Relaxed structures: GaP/Al0.1875Ga0.8125As0.875P0.125 on GaP(001)

Each layer is strained to the substrate's lattice, and an alloy is one quasirandom cell.

Bulk Al0.1875Ga0.8125As0.875P0.125, strained in its (001) plane (3 Al, 14 As, 13 Ga and 2 P atoms), relaxed in r2SCAN+rVV10:
32
Lattice="7.6863 0 0 0 7.6863 0 0 0 11.5945" pbc="T T T"
Ga 3.855 0.04 0.679
Al 7.679 0.001 0.714
Ga 3.846 3.805 0.685
Ga 7.684 3.845 0.719
As 1.929 0.008 2.161
As 5.761 0.006 2.167
As 1.931 3.832 2.158
As 5.756 3.837 2.164
Al 1.924 1.927 3.633
Ga 5.763 1.922 3.63
Ga 1.929 5.756 3.621
Ga 5.756 5.764 3.617
As 3.846 1.934 5.09
As 7.684 1.931 5.087
As 3.85 5.754 5.085
As 7.678 5.755 5.084
Ga 7.682 0.004 6.532
Ga 3.845 7.684 6.523
Ga 3.888 3.846 6.563
Ga 7.639 3.838 6.572
As 1.927 0.015 7.982
As 5.757 0.007 7.985
As 1.928 3.83 7.978
P 5.756 3.834 7.984
Ga 5.721 1.965 9.42
Ga 5.761 5.718 9.378
Ga 1.922 5.762 9.413
Al 1.968 1.926 9.462
P 3.853 1.929 10.863
As 7.679 1.925 10.855
As 3.852 5.759 10.855
As 7.674 5.762 10.852

A superlattice of the two layers (5 Al, 22 As, 43 Ga and 26 P atoms), relaxed in r2SCAN:
96
Lattice="7.6863 0 0 0 7.6863 0 0 0 33.7018" pbc="T T T"
Ga 3.844 0 0.69
Ga 0 3.848 0.677
Ga 3.843 3.844 0.689
Ga 7.685 7.681 0.681
P 1.919 3.845 2.04
P 5.767 3.846 2.039
P 1.919 7.685 2.041
P 5.767 7.683 2.041
Ga 1.92 1.922 3.398
Ga 5.767 1.922 3.397
Ga 1.921 5.764 3.401
Ga 5.766 5.764 3.401
P 0 1.922 4.757
P 3.844 1.922 4.754
P 0 5.764 4.759
P 3.843 5.764 4.757
Ga 0 0 6.115
Ga 3.843 0.001 6.114
Ga 0 3.843 6.116
Ga 3.843 3.842 6.114
P 1.922 0 7.473
P 5.765 0 7.473
P 1.922 3.843 7.473
P 5.765 3.843 7.473
Ga 1.922 1.921 8.831
Ga 5.765 1.921 8.831
Ga 1.922 5.764 8.831
Ga 5.765 5.765 8.83
P 0 1.922 10.189
P 3.844 1.921 10.188
P 0 5.764 10.188
P 3.844 5.765 10.188
Ga 0 0 11.546
Ga 3.844 0 11.545
Ga 0 3.843 11.547
Ga 3.844 3.842 11.545
P 1.922 0 12.903
P 5.765 0 12.903
P 1.924 3.843 12.902
P 5.764 3.843 12.904
Ga 1.921 1.923 14.259
Ga 5.766 1.921 14.262
Ga 1.924 5.764 14.26
Ga 5.763 5.765 14.261
P 0.002 1.92 15.622
P 3.842 1.919 15.624
P 0 5.766 15.618
P 3.843 5.767 15.623
Ga 3.84 -0.001 16.988
Ga 0 3.846 16.975
Ga 3.844 3.845 16.976
Al 0.007 7.683 16.982
As 1.921 3.839 18.434
As 5.765 3.844 18.434
As 5.772 7.685 18.437
As 1.917 0 18.457
Al 1.923 1.931 19.902
Ga 5.763 1.922 19.892
Ga 1.919 5.75 19.907
Ga 5.767 5.765 19.893
As 3.847 1.936 21.353
As 7.682 1.933 21.353
As 3.852 5.753 21.352
As 7.676 5.753 21.369
Ga 3.846 -0.001 22.786
Ga 7.683 0.009 22.8
Ga 3.889 3.845 22.829
Ga 7.639 3.834 22.843
As 1.929 0.017 24.247
As 5.756 0.009 24.249
As 1.929 3.828 24.244
P 5.755 3.832 24.249
Ga 5.761 5.719 25.637
Al 1.967 1.926 25.725
Ga 5.721 1.965 25.683
Ga 1.922 5.762 25.675
P 3.854 1.931 27.12
As 7.678 1.927 27.115
As 3.853 5.757 27.114
As 7.672 5.762 27.111
Ga 3.86 0.041 28.523
Ga 3.846 3.803 28.538
Al 7.674 0.001 28.562
Ga 7.683 3.846 28.574
As 1.931 0.011 29.99
As 5.759 0.008 30.019
As 1.932 3.831 30.011
As 5.754 3.836 30.019
Al 1.924 1.915 31.471
Ga 5.762 1.922 31.486
Ga 1.934 5.768 31.453
Ga 5.75 5.765 31.467
As 0.007 1.919 32.93
As 3.836 1.921 32.936
As 0.002 5.767 32.907
As 3.839 5.766 32.932
